Relaxed structures from a DFT study of interstitial H at the coincidence interface of tetragonal MoSi2(110) with N-terminated TiN(111)

They can include metastable forms and reference structures, such as a clean host or a free molecule. Learned potentials proposed many of the starting structures, and made any amorphous part.

A periodic cell (HMo26N36Si52Ti27), relaxed in r2SCAN with the first 30 atoms held:
142
Lattice="9.0347 0 0 4.4959 7.8367 0 1.022 0.5919 23.6454" pbc="T T T"
Ti 1.481 0.875 19.153
Ti 4.508 0.895 19.246
Ti 7.517 0.874 19.198
Ti 2.994 3.488 19.2
Ti 5.972 3.499 19.177
Ti 9.009 3.476 19.153
Ti 4.486 6.066 19.177
Ti 10.533 6.091 19.246
Ti 7.482 6.087 19.255
N 4.514 2.606 20.216
N 9.011 5.101 20.225
N 6.029 5.245 20.211
N 12.02 5.245 20.216
N 7.388 7.903 20.225
N 10.524 2.616 20.314
N 10.594 7.89 20.313
N 7.52 2.629 20.369
N 13.536 7.84 20.369
Mo 9.047 1.76 21.849
Si 6.799 3.035 22.034
Si 11.227 3.023 22.005
Si 9.047 4.551 21.963
Si 13.53 7.013 22.034
Si 6.929 8.209 21.963
Si 11.17 8.223 22.036
Mo 4.515 1.828 22.251
Mo 6.718 5.645 22.257
Mo 11.346 5.633 22.251
Si 4.536 4.381 22.397
Si 8.975 6.952 22.472
Si 6.914 0.522 0.716
Si 9.102 1.79 0.658
Mo 6.88 3.102 0.748
Mo 4.596 7.046 0.749
Si 2.358 0.534 0.77
Si 4.62 1.801 0.772
Mo 2.341 3.107 0.822
Si 4.634 4.436 0.823
Si 9.152 4.402 0.77
Si 11.377 5.734 0.773
Mo 9.144 7.047 0.819
Si 6.839 5.712 0.862
Mo 3.496 1.151 3.049
Mo 8.013 1.157 3.026
Si 5.772 2.468 3.016
Si 10.27 2.465 3.038
Si 3.458 3.752 3.041
Si 7.993 3.75 3.025
Mo 5.738 5.072 3.047
Mo 10.256 5.079 3.049
Si 8.02 6.394 3.048
Si 12.53 6.397 3.017
Si 5.713 7.686 3.026
Si 10.252 7.686 3.048
Si 2.376 0.511 5.299
Si 6.909 0.515 5.29
Si 4.609 1.802 5.295
Si 9.127 1.8 5.307
Mo 2.353 3.113 5.308
Mo 6.879 3.111 5.301
Si 4.619 4.423 5.302
Si 9.147 4.423 5.301
Si 6.856 5.718 5.292
Si 11.377 5.717 5.298
Mo 4.606 7.034 5.302
Mo 9.131 7.032 5.3
Mo 5.736 5.068 7.539
Si 8.008 6.378 7.523
Si 10.274 7.7 7.538
Mo 3.491 1.151 7.556
Mo 8.027 1.162 7.587
Si 5.755 2.469 7.564
Si 10.264 2.454 7.613
Si 3.461 3.748 7.582
Si 7.998 3.762 7.58
Mo 10.26 5.07 7.578
Si 12.526 6.382 7.574
Si 5.729 7.677 7.58
Si 6.868 5.718 9.74
Mo 9.16 7.04 9.713
Si 2.428 0.439 9.823
Si 6.885 0.525 9.84
Si 4.63 1.796 9.792
Mo 2.388 3.109 9.841
Mo 6.825 3.16 9.801
Si 4.621 4.405 9.775
Si 9.079 4.5 9.824
Si 11.407 5.706 9.826
Mo 4.631 6.958 9.811
Si 9.039 1.742 9.994
H 8.489 7.474 11.284
Mo 1.416 0.906 12.046
Mo 9.002 3.333 11.993
Si 9.807 6.604 11.981
Si 3.059 3.519 12.147
Si 6.042 3.49 12.141
Si 4.538 6.126 12.149
N 4.528 2.815 12.975
N 5.874 5.146 13.003
N 12.217 5.155 12.968
N 9.153 5.319 13.011
N 7.339 2.692 13.113
N 10.727 2.743 13.096
N 10.465 7.713 13.147
N 13.52 7.651 13.127
N 7.448 7.892 13.177
Ti 8.997 1.745 14.128
Ti 6.01 1.641 14.233
Ti 7.615 4.424 14.235
Ti 3.018 1.725 14.331
Ti 6.046 6.986 14.336
Ti 8.848 7.042 14.322
Ti 11.985 6.988 14.312
Ti 10.514 4.412 14.365
Ti 4.517 4.361 14.47
N 7.518 0.877 15.447
N 1.474 0.894 15.483
N 4.511 0.887 15.512
N 3.005 3.495 15.539
N 6.019 3.489 15.513
N 9.016 3.485 15.46
N 4.496 6.099 15.541
N 7.5 6.088 15.541
N 10.519 6.103 15.533
Ti 4.492 2.609 16.749
Ti 7.507 2.609 16.666
Ti 10.521 2.645 16.683
Ti 6.029 5.252 16.721
Ti 9.014 5.262 16.724
Ti 7.53 7.839 16.742
Ti 10.486 7.823 16.727
Ti 13.487 7.837 16.701
Ti 12.054 5.218 16.77
N 6.029 1.74 17.938
N 9.007 1.743 17.934
N 2.988 1.751 17.941
N 7.523 4.346 17.922
N 10.51 4.354 17.937
N 5.989 6.983 17.933
N 4.507 4.353 17.97
N 9.006 6.975 17.99
N 12.019 6.993 17.95

A periodic cell (HMo26N36Si52Ti27), relaxed in r2SCAN with the first 30 atoms held:
142
Lattice="9.0347 0 0 4.4959 7.8367 0 1.022 0.5919 23.6454" pbc="T T T"
Ti 1.481 0.875 19.153
Ti 4.508 0.895 19.246
Ti 7.517 0.874 19.198
Ti 2.994 3.488 19.2
Ti 5.972 3.499 19.177
Ti 9.009 3.476 19.153
Ti 4.486 6.066 19.177
Ti 10.533 6.091 19.246
Ti 7.482 6.087 19.255
N 4.514 2.606 20.216
N 9.011 5.101 20.225
N 6.029 5.245 20.211
N 12.02 5.245 20.216
N 7.388 7.903 20.225
N 10.524 2.616 20.314
N 10.594 7.89 20.313
N 7.52 2.629 20.369
N 13.536 7.84 20.369
Mo 9.047 1.76 21.849
Si 6.799 3.035 22.034
Si 11.227 3.023 22.005
Si 9.047 4.551 21.963
Si 13.53 7.013 22.034
Si 6.929 8.209 21.963
Si 11.17 8.223 22.036
Mo 4.515 1.828 22.251
Mo 6.718 5.645 22.257
Mo 11.346 5.633 22.251
Si 4.536 4.381 22.397
Si 8.975 6.952 22.472
Si 6.908 0.523 0.716
Si 9.097 1.791 0.658
Mo 6.874 3.104 0.742
Mo 4.591 7.046 0.742
Si 2.352 0.534 0.768
Si 4.615 1.802 0.773
Mo 2.335 3.107 0.816
Si 4.628 4.436 0.823
Si 9.146 4.402 0.769
Si 11.372 5.735 0.773
Mo 9.14 7.048 0.815
Si 6.834 5.713 0.862
Mo 3.486 1.151 3.039
Mo 8.003 1.158 3.017
Si 5.761 2.468 3.016
Si 10.26 2.464 3.035
Si 3.449 3.753 3.04
Si 7.983 3.751 3.025
Mo 5.728 5.073 3.04
Mo 10.246 5.079 3.04
Si 8.009 6.393 3.046
Si 12.52 6.397 3.015
Si 5.704 7.686 3.025
Si 10.243 7.687 3.047
Si 2.361 0.511 5.298
Si 6.895 0.516 5.29
Si 4.596 1.802 5.294
Si 9.114 1.801 5.304
Mo 2.341 3.11 5.29
Mo 6.866 3.11 5.291
Si 4.605 4.422 5.301
Si 9.131 4.421 5.298
Si 6.841 5.717 5.29
Si 11.363 5.718 5.294
Mo 4.592 7.036 5.291
Mo 9.115 7.034 5.286
Mo 3.469 1.158 7.54
Mo 5.716 5.065 7.529
Mo 10.244 5.06 7.54
Si 7.981 6.377 7.518
Si 10.251 7.692 7.527
Mo 8.009 1.16 7.582
Si 5.736 2.469 7.572
Si 10.247 2.456 7.61
Si 3.44 3.747 7.577
Si 7.981 3.762 7.584
Si 12.509 6.374 7.571
Si 5.713 7.679 7.584
Si 6.867 5.732 9.749
Mo 9.12 7.037 9.656
Si 2.438 0.428 9.832
Si 6.858 0.494 9.8
Si 4.598 1.764 9.816
Mo 2.363 3.123 9.836
Mo 6.809 3.162 9.808
Si 4.587 4.411 9.755
Si 9.098 4.53 9.832
Si 11.332 5.738 9.816
Mo 4.61 6.96 9.808
Si 9.024 1.748 10.011
Mo 1.385 0.922 12.014
Mo 9.003 3.369 12.014
Si 3.05 3.52 12.143
Si 6.042 3.498 12.138
Si 4.52 6.127 12.138
Si 8.984 6.958 12.066
H 10.993 8.116 12.327
N 4.528 2.817 12.978
N 5.864 5.15 13.005
N 12.211 5.152 12.979
N 7.341 2.691 13.116
N 10.727 2.734 13.098
N 9.016 5.361 13.053
N 13.502 7.654 13.116
N 7.617 7.779 13.053
N 10.41 7.783 13.099
Ti 9.022 1.745 14.12
Ti 3.043 1.681 14.294
Ti 6.008 1.747 14.328
Ti 7.585 4.41 14.277
Ti 10.487 4.428 14.295
Ti 6.08 7.011 14.277
Ti 12.02 6.967 14.328
Ti 4.508 4.364 14.459
Ti 8.97 6.946 14.487
N 1.497 0.881 15.464
N 4.518 0.898 15.531
N 7.531 0.882 15.457
N 3 3.491 15.519
N 6.017 3.497 15.53
N 9.023 3.485 15.464
N 4.506 6.104 15.53
N 10.542 6.097 15.532
N 7.5 6.097 15.558
Ti 7.511 2.612 16.687
Ti 10.536 2.622 16.661
Ti 6.03 5.246 16.708
Ti 10.492 7.83 16.741
Ti 13.518 7.842 16.687
Ti 7.532 7.852 16.75
Ti 4.501 2.608 16.751
Ti 12.014 5.233 16.752
Ti 9.037 5.252 16.75
N 6.032 1.747 17.948
N 9.013 1.741 17.934
N 2.987 1.751 17.94
N 7.519 4.346 17.931
N 10.52 4.345 17.94
N 5.992 6.986 17.93
N 12.031 6.988 17.947
N 4.502 4.361 17.964
N 9.011 6.972 18

A periodic cell (HMo26N36Si52Ti27), relaxed in r2SCAN with the first 30 atoms held:
142
Lattice="9.0347 0 0 4.4959 7.8367 0 1.022 0.5919 23.6454" pbc="T T T"
Ti 1.481 0.875 19.153
Ti 4.508 0.895 19.246
Ti 7.517 0.874 19.198
Ti 2.994 3.488 19.2
Ti 5.972 3.499 19.177
Ti 9.009 3.476 19.153
Ti 4.486 6.066 19.177
Ti 10.533 6.091 19.246
Ti 7.482 6.087 19.255
N 4.514 2.606 20.216
N 9.011 5.101 20.225
N 6.029 5.245 20.211
N 12.02 5.245 20.216
N 7.388 7.903 20.225
N 10.524 2.616 20.314
N 10.594 7.89 20.313
N 7.52 2.629 20.369
N 13.536 7.84 20.369
Mo 9.047 1.76 21.849
Si 6.799 3.035 22.034
Si 11.227 3.023 22.005
Si 9.047 4.551 21.963
Si 13.53 7.013 22.034
Si 6.929 8.209 21.963
Si 11.17 8.223 22.036
Mo 4.515 1.828 22.251
Mo 6.718 5.645 22.257
Mo 11.346 5.633 22.251
Si 4.536 4.381 22.397
Si 8.975 6.952 22.472
Si 6.91 0.523 0.717
Si 9.099 1.791 0.659
Mo 6.877 3.104 0.744
Mo 4.593 7.047 0.744
Si 2.355 0.534 0.769
Si 4.617 1.803 0.773
Mo 2.338 3.108 0.818
Si 4.631 4.436 0.823
Si 9.149 4.403 0.769
Si 11.375 5.735 0.773
Mo 9.142 7.049 0.816
Si 6.837 5.714 0.862
Mo 3.491 1.153 3.042
Mo 8.008 1.159 3.019
Si 5.766 2.47 3.016
Si 10.264 2.466 3.036
Si 3.454 3.754 3.04
Si 7.987 3.753 3.025
Mo 5.733 5.075 3.042
Mo 10.251 5.081 3.042
Si 8.014 6.396 3.048
Si 12.525 6.399 3.017
Si 5.709 7.688 3.025
Si 10.246 7.688 3.047
Si 2.368 0.513 5.301
Si 6.899 0.518 5.29
Si 4.602 1.803 5.297
Si 9.119 1.802 5.306
Mo 2.347 3.114 5.295
Mo 6.871 3.113 5.291
Si 4.613 4.425 5.301
Si 9.138 4.425 5.297
Si 6.849 5.722 5.292
Si 11.369 5.721 5.294
Mo 4.598 7.038 5.292
Mo 9.122 7.036 5.292
Mo 3.479 1.157 7.548
Mo 5.728 5.071 7.529
Si 7.996 6.382 7.528
Si 10.26 7.697 7.55
Mo 8.016 1.168 7.574
Si 5.742 2.47 7.569
Si 10.255 2.459 7.604
Si 3.452 3.751 7.573
Si 7.986 3.768 7.574
Mo 10.253 5.068 7.553
Si 12.518 6.384 7.562
Si 5.724 7.683 7.59
Mo 9.163 7.035 9.694
Si 6.868 0.52 9.836
Si 4.605 1.771 9.823
Mo 2.368 3.128 9.825
Mo 6.812 3.171 9.797
Si 4.603 4.409 9.751
Si 9.081 4.511 9.808
Si 6.87 5.739 9.761
Si 11.391 5.711 9.805
Mo 4.611 6.96 9.795
Si 2.461 0.43 9.866
Si 9.02 1.755 9.951
Mo 1.289 0.999 11.969
Mo 8.993 3.337 11.976
Si 9.764 6.626 11.971
Si 3.043 3.518 12.139
Si 6.046 3.494 12.137
Si 4.538 6.139 12.133
H 7.872 7.672 12.21
N 4.525 2.814 12.969
N 5.878 5.158 12.997
N 12.22 5.157 12.963
N 9.146 5.325 13.037
N 7.338 2.709 13.123
N 10.721 2.754 13.116
N 13.515 7.659 13.119
N 7.463 7.889 13.144
N 10.461 7.713 13.162
Ti 9.001 1.757 14.14
Ti 6.012 1.635 14.231
Ti 3.036 1.735 14.346
Ti 7.608 4.434 14.252
Ti 6.048 6.985 14.339
Ti 12.003 6.995 14.302
Ti 10.515 4.401 14.36
Ti 8.959 6.969 14.418
Ti 4.523 4.362 14.456
N 1.485 0.892 15.473
N 4.52 0.891 15.515
N 7.519 0.876 15.451
N 3.011 3.497 15.537
N 6.021 3.49 15.513
N 9.021 3.488 15.467
N 4.5 6.099 15.534
N 7.496 6.091 15.547
N 10.533 6.099 15.54
Ti 4.503 2.613 16.749
Ti 7.509 2.609 16.669
Ti 10.533 2.627 16.677
Ti 6.033 5.25 16.723
Ti 9.008 5.258 16.738
Ti 7.531 7.837 16.732
Ti 10.482 7.832 16.736
Ti 13.508 7.842 16.691
Ti 12.042 5.225 16.752
N 2.991 1.75 17.939
N 6.034 1.743 17.942
N 9.009 1.743 17.936
N 7.521 4.342 17.928
N 10.516 4.352 17.939
N 5.991 6.984 17.932
N 12.025 6.993 17.948
N 4.503 4.357 17.967
N 9.01 6.973 17.995

A periodic cell (HMo26N36Si52Ti27), relaxed in r2SCAN with the first 30 atoms held:
142
Lattice="9.0347 0 0 4.4959 7.8367 0 1.022 0.5919 23.6454" pbc="T T T"
Ti 1.481 0.875 19.153
Ti 4.508 0.895 19.246
Ti 7.517 0.874 19.198
Ti 2.994 3.488 19.2
Ti 5.972 3.499 19.177
Ti 9.009 3.476 19.153
Ti 4.486 6.066 19.177
Ti 10.533 6.091 19.246
Ti 7.482 6.087 19.255
N 4.514 2.606 20.216
N 9.011 5.101 20.225
N 6.029 5.245 20.211
N 12.02 5.245 20.216
N 7.388 7.903 20.225
N 10.524 2.616 20.314
N 10.594 7.89 20.313
N 7.52 2.629 20.369
N 13.536 7.84 20.369
Mo 9.047 1.76 21.849
Si 6.799 3.035 22.034
Si 11.227 3.023 22.005
Si 9.047 4.551 21.963
Si 13.53 7.013 22.034
Si 6.929 8.209 21.963
Si 11.17 8.223 22.036
Mo 4.515 1.828 22.251
Mo 6.718 5.645 22.257
Mo 11.346 5.633 22.251
Si 4.536 4.381 22.397
Si 8.975 6.952 22.472
Si 6.91 0.52 0.716
Si 9.098 1.788 0.658
Mo 6.875 3.1 0.746
Mo 4.592 7.043 0.747
Si 2.354 0.531 0.769
Si 4.617 1.799 0.773
Mo 2.337 3.105 0.819
Si 4.631 4.433 0.823
Si 9.148 4.4 0.769
Si 11.374 5.731 0.773
Mo 9.141 7.045 0.818
Si 6.836 5.71 0.862
Mo 3.489 1.147 3.044
Mo 8.006 1.152 3.023
Si 5.765 2.463 3.017
Si 10.262 2.46 3.037
Si 3.451 3.748 3.04
Si 7.985 3.746 3.026
Mo 5.731 5.068 3.046
Mo 10.248 5.074 3.045
Si 8.011 6.388 3.047
Si 12.523 6.393 3.017
Si 5.706 7.681 3.025
Si 10.245 7.682 3.048
Si 2.365 0.503 5.294
Si 6.901 0.509 5.291
Si 4.6 1.796 5.295
Si 9.116 1.793 5.306
Mo 2.344 3.104 5.296
Mo 6.87 3.102 5.3
Si 4.61 4.415 5.303
Si 9.134 4.416 5.299
Si 6.845 5.71 5.294
Si 11.366 5.711 5.297
Mo 4.595 7.03 5.302
Mo 9.119 7.028 5.293
Mo 3.471 1.151 7.538
Mo 10.246 5.05 7.547
Mo 5.724 5.053 7.543
Si 7.989 6.371 7.524
Si 10.25 7.687 7.526
Mo 8.009 1.155 7.611
Si 5.744 2.457 7.572
Si 10.254 2.45 7.603
Si 3.448 3.742 7.577
Si 7.986 3.753 7.588
Si 12.512 6.365 7.574
Si 5.723 7.67 7.587
Mo 9.143 7.041 9.665
Si 2.45 0.4 9.849
Si 6.899 0.386 9.818
Si 4.56 1.763 9.779
Mo 2.367 3.118 9.832
Mo 6.819 3.123 9.84
Si 4.6 4.401 9.769
Si 6.882 5.717 9.758
Si 11.346 5.7 9.82
Mo 4.623 6.945 9.803
Si 9.109 4.54 9.853
Si 9.139 1.768 9.954
H 6.878 1.659 10.93
Mo 1.396 0.935 12.008
Mo 9.046 3.368 12.006
Si 3.074 3.526 12.139
Si 4.526 6.141 12.141
Si 9.113 7.037 12.1
Si 6.064 3.546 12.163
N 4.553 2.832 12.964
N 5.878 5.175 13.008
N 12.22 5.159 12.968
N 7.36 2.742 13.13
N 10.752 2.737 13.102
N 9.042 5.372 13.059
N 13.53 7.657 13.125
N 7.633 7.809 13.056
N 10.393 7.781 13.187
Ti 9.022 1.752 14.123
Ti 6.008 1.656 14.239
Ti 11.944 7.019 14.247
Ti 3.049 1.689 14.3
Ti 7.609 4.44 14.285
Ti 10.486 4.428 14.283
Ti 6.105 7.018 14.273
Ti 4.518 4.376 14.472
Ti 8.978 6.955 14.505
N 7.523 0.883 15.437
N 1.5 0.887 15.464
N 4.519 0.908 15.54
N 3.009 3.499 15.52
N 6.014 3.499 15.525
N 9.029 3.489 15.467
N 4.502 6.107 15.523
N 10.547 6.095 15.539
N 7.486 6.095 15.573
Ti 7.502 2.612 16.675
Ti 10.542 2.63 16.661
Ti 6.035 5.256 16.728
Ti 10.497 7.84 16.748
Ti 13.51 7.837 16.675
Ti 4.508 2.619 16.753
Ti 12.023 5.233 16.751
Ti 9.025 5.251 16.754
Ti 7.523 7.844 16.753
N 6.035 1.748 17.947
N 9.011 1.742 17.927
N 2.988 1.754 17.939
N 7.519 4.343 17.932
N 10.521 4.347 17.94
N 5.986 6.991 17.933
N 12.032 6.993 17.945
N 4.499 4.361 17.963
N 9.012 6.974 18.003

A periodic cell (HMo26N36Si52Ti27), relaxed in r2SCAN with the first 30 atoms held:
142
Lattice="9.0347 0 0 4.4959 7.8367 0 1.022 0.5919 23.6454" pbc="T T T"
Ti 1.481 0.875 19.153
Ti 4.508 0.895 19.246
Ti 7.517 0.874 19.198
Ti 2.994 3.488 19.2
Ti 5.972 3.499 19.177
Ti 9.009 3.476 19.153
Ti 4.486 6.066 19.177
Ti 10.533 6.091 19.246
Ti 7.482 6.087 19.255
N 4.514 2.606 20.216
N 9.011 5.101 20.225
N 6.029 5.245 20.211
N 12.02 5.245 20.216
N 7.388 7.903 20.225
N 10.524 2.616 20.314
N 10.594 7.89 20.313
N 7.52 2.629 20.369
N 13.536 7.84 20.369
Mo 9.047 1.76 21.849
Si 6.799 3.035 22.034
Si 11.227 3.023 22.005
Si 9.047 4.551 21.963
Si 13.53 7.013 22.034
Si 6.929 8.209 21.963
Si 11.17 8.223 22.036
Mo 4.515 1.828 22.251
Mo 6.718 5.645 22.257
Mo 11.346 5.633 22.251
Si 4.536 4.381 22.397
Si 8.975 6.952 22.472
Si 6.908 0.527 0.716
Si 9.097 1.794 0.657
Mo 6.874 3.108 0.745
Mo 4.59 7.05 0.745
Si 2.352 0.538 0.769
Si 4.615 1.806 0.772
Mo 2.336 3.111 0.819
Si 4.629 4.44 0.823
Si 9.146 4.406 0.769
Si 11.372 5.738 0.772
Mo 9.139 7.052 0.817
Si 6.834 5.717 0.862
Mo 3.486 1.159 3.043
Mo 8.003 1.165 3.02
Si 5.761 2.475 3.015
Si 10.259 2.472 3.037
Si 3.448 3.76 3.039
Si 7.982 3.758 3.024
Mo 5.728 5.08 3.043
Mo 10.246 5.087 3.043
Si 8.009 6.402 3.047
Si 12.52 6.405 3.016
Si 5.703 7.694 3.023
Si 10.242 7.695 3.047
Si 2.361 0.523 5.298
Si 6.894 0.528 5.291
Si 4.595 1.814 5.295
Si 9.112 1.812 5.308
Mo 2.339 3.123 5.296
Mo 6.864 3.122 5.293
Si 4.604 4.433 5.299
Si 9.131 4.435 5.296
Si 6.84 5.729 5.291
Si 11.36 5.729 5.295
Mo 4.591 7.048 5.293
Mo 9.115 7.045 5.294
Mo 3.467 1.176 7.546
Mo 5.713 5.081 7.53
Si 7.981 6.395 7.521
Si 10.255 7.711 7.543
Mo 8.01 1.18 7.588
Si 5.732 2.483 7.568
Si 10.247 2.472 7.61
Si 3.439 3.765 7.577
Si 7.974 3.773 7.572
Mo 10.242 5.071 7.555
Si 12.514 6.396 7.556
Si 5.714 7.698 7.585
Mo 9.13 7.059 9.671
Si 2.446 0.443 9.842
Si 4.598 1.785 9.811
Mo 6.798 3.182 9.8
Si 4.586 4.436 9.762
Si 8.989 4.579 9.807
Si 6.835 5.767 9.755
Si 11.353 5.816 9.758
Mo 4.609 6.98 9.8
Si 6.854 0.531 9.862
Mo 2.365 3.157 9.866
Si 9.004 1.744 10.013
H 10.588 4.215 11.113
Mo 1.392 0.938 12.005
Mo 9.033 3.377 11.982
Si 6.076 3.494 12.147
Si 4.532 6.122 12.137
Si 9.112 7.036 12.103
Si 3.109 3.481 12.172
N 4.563 2.797 12.988
N 5.881 5.149 13.001
N 12.23 5.132 12.959
N 7.359 2.712 13.14
N 10.754 2.729 13.105
N 9.042 5.375 13.068
N 13.53 7.641 13.119
N 7.633 7.802 13.063
N 10.395 7.769 13.194
Ti 9.023 1.734 14.124
Ti 6.013 1.647 14.241
Ti 7.615 4.427 14.249
Ti 11.948 7.008 14.244
Ti 3.051 1.666 14.317
Ti 10.494 4.419 14.287
Ti 6.105 7.011 14.268
Ti 4.528 4.366 14.476
Ti 8.983 6.944 14.51
N 7.527 0.873 15.439
N 1.496 0.879 15.466
N 4.524 0.898 15.546
N 3.012 3.491 15.522
N 6.016 3.492 15.529
N 9.029 3.482 15.457
N 4.503 6.098 15.523
N 10.55 6.086 15.541
N 7.485 6.082 15.567
Ti 7.503 2.61 16.674
Ti 10.541 2.624 16.662
Ti 6.037 5.249 16.73
Ti 13.513 7.829 16.673
Ti 4.504 2.611 16.757
Ti 9.024 5.244 16.754
Ti 12.023 5.228 16.752
Ti 7.519 7.842 16.757
Ti 10.498 7.832 16.75
N 6.036 1.745 17.947
N 9.011 1.739 17.927
N 2.988 1.75 17.942
N 7.519 4.339 17.932
N 10.521 4.343 17.939
N 5.987 6.985 17.933
N 12.033 6.989 17.946
N 4.499 4.358 17.964
N 9.012 6.97 18.002

A periodic cell (HMo26N36Si52Ti27), relaxed in r2SCAN with the first 30 atoms held:
142
Lattice="9.0347 0 0 4.4959 7.8367 0 1.022 0.5919 23.6454" pbc="T T T"
Ti 1.481 0.875 19.153
Ti 4.508 0.895 19.246
Ti 7.517 0.874 19.198
Ti 2.994 3.488 19.2
Ti 5.972 3.499 19.177
Ti 9.009 3.476 19.153
Ti 4.486 6.066 19.177
Ti 10.533 6.091 19.246
Ti 7.482 6.087 19.255
N 4.514 2.606 20.216
N 9.011 5.101 20.225
N 6.029 5.245 20.211
N 12.02 5.245 20.216
N 7.388 7.903 20.225
N 10.524 2.616 20.314
N 10.594 7.89 20.313
N 7.52 2.629 20.369
N 13.536 7.84 20.369
Mo 9.047 1.76 21.849
Si 6.799 3.035 22.034
Si 11.227 3.023 22.005
Si 9.047 4.551 21.963
Si 13.53 7.013 22.034
Si 6.929 8.209 21.963
Si 11.17 8.223 22.036
Mo 4.515 1.828 22.251
Mo 6.718 5.645 22.257
Mo 11.346 5.633 22.251
Si 4.536 4.381 22.397
Si 8.975 6.952 22.472
Si 6.917 0.522 0.713
Si 9.105 1.789 0.657
Mo 6.883 3.102 0.743
Mo 4.599 7.045 0.744
Si 2.361 0.533 0.768
Si 4.623 1.801 0.77
Mo 2.344 3.106 0.818
Si 4.637 4.434 0.822
Si 9.155 4.401 0.768
Si 11.38 5.733 0.771
Mo 9.148 7.047 0.815
Si 6.843 5.711 0.861
Mo 3.502 1.15 3.041
Mo 8.019 1.156 3.019
Si 5.778 2.466 3.013
Si 10.275 2.463 3.036
Si 7.998 3.749 3.022
Si 3.464 3.751 3.037
Mo 5.744 5.071 3.042
Mo 10.261 5.078 3.041
Si 8.025 6.392 3.045
Si 12.536 6.396 3.014
Si 5.719 7.685 3.021
Si 10.259 7.686 3.043
Si 2.384 0.511 5.294
Si 6.918 0.514 5.29
Si 4.62 1.802 5.289
Si 9.134 1.798 5.308
Mo 2.362 3.109 5.293
Mo 6.888 3.108 5.295
Si 4.628 4.419 5.296
Si 9.153 4.42 5.295
Si 6.864 5.715 5.286
Si 11.384 5.716 5.29
Mo 4.614 7.034 5.294
Mo 9.139 7.034 5.287
Mo 3.501 1.162 7.537
Mo 5.743 5.068 7.529
Mo 10.273 5.061 7.544
Si 8.019 6.383 7.503
Si 10.282 7.695 7.54
Mo 8.042 1.152 7.596
Si 5.768 2.466 7.567
Si 10.275 2.458 7.609
Si 3.471 3.749 7.572
Si 8.011 3.758 7.585
Si 12.533 6.372 7.553
Si 5.745 7.678 7.577
Si 6.936 5.707 9.691
Mo 9.152 7.045 9.664
Si 2.508 0.484 9.814
Si 4.645 1.777 9.812
Mo 2.394 3.131 9.833
Mo 6.837 3.156 9.805
Si 4.624 4.404 9.763
Si 9.138 4.532 9.842
Si 11.362 5.74 9.802
Mo 4.664 6.94 9.835
Si 6.889 0.495 9.861
Si 9.028 1.739 10.027
H 5.857 7.041 11.192
Mo 1.41 0.955 12.008
Mo 9.003 3.387 12.019
Si 3.043 3.525 12.148
Si 6.039 3.508 12.14
Si 9.115 7.028 12.099
Si 4.476 6.118 12.184
N 4.522 2.823 12.972
N 5.848 5.16 12.998
N 12.188 5.155 12.989
N 7.336 2.722 13.122
N 10.72 2.757 13.115
N 9.037 5.358 13.056
N 13.513 7.652 13.124
N 7.638 7.793 13.069
N 10.385 7.771 13.195
Ti 9.011 1.743 14.108
Ti 5.996 1.659 14.245
Ti 3.031 1.672 14.276
Ti 7.593 4.424 14.279
Ti 10.488 4.433 14.318
Ti 6.094 7.009 14.27
Ti 11.914 7.017 14.266
Ti 4.508 4.365 14.478
Ti 8.963 6.942 14.502
N 7.516 0.881 15.438
N 1.49 0.88 15.459
N 4.503 0.903 15.539
N 2.999 3.491 15.525
N 6.005 3.492 15.525
N 9.016 3.482 15.467
N 4.493 6.1 15.527
N 7.475 6.087 15.574
N 10.534 6.095 15.551
Ti 7.493 2.607 16.675
Ti 10.532 2.621 16.66
Ti 6.03 5.246 16.727
Ti 10.493 7.829 16.749
Ti 13.506 7.834 16.675
Ti 4.497 2.618 16.755
Ti 9.018 5.249 16.756
Ti 12.02 5.232 16.761
Ti 7.514 7.841 16.754
N 6.03 1.745 17.947
N 9.007 1.738 17.928
N 2.983 1.75 17.939
N 7.515 4.34 17.933
N 10.517 4.344 17.94
N 5.982 6.988 17.931
N 12.028 6.992 17.948
N 4.496 4.358 17.966
N 9.006 6.972 18.004
